Relaxed crystal structures

MgVO3 (R-3), relaxed in r2SCAN:
{"group": "R-3", "cell": {"a": 5, "c": 13.832}, "sites": [["Mg", "6c", 0, 0, 0.3554], ["V", "6c", 0, 0, 0.149], ["O", "18f", 0.3176, 0.0231, 0.246]]}

SrCrO3 (Pm-3m), relaxed in PBEsol:
{"group": "Pm-3m", "cell": {"a": 3.78}, "sites": [["Sr", "1b", 0.5, 0.5, 0.5], ["Cr", "1a", 0, 0, 0], ["O", "3d", 0.5, 0, 0]]}
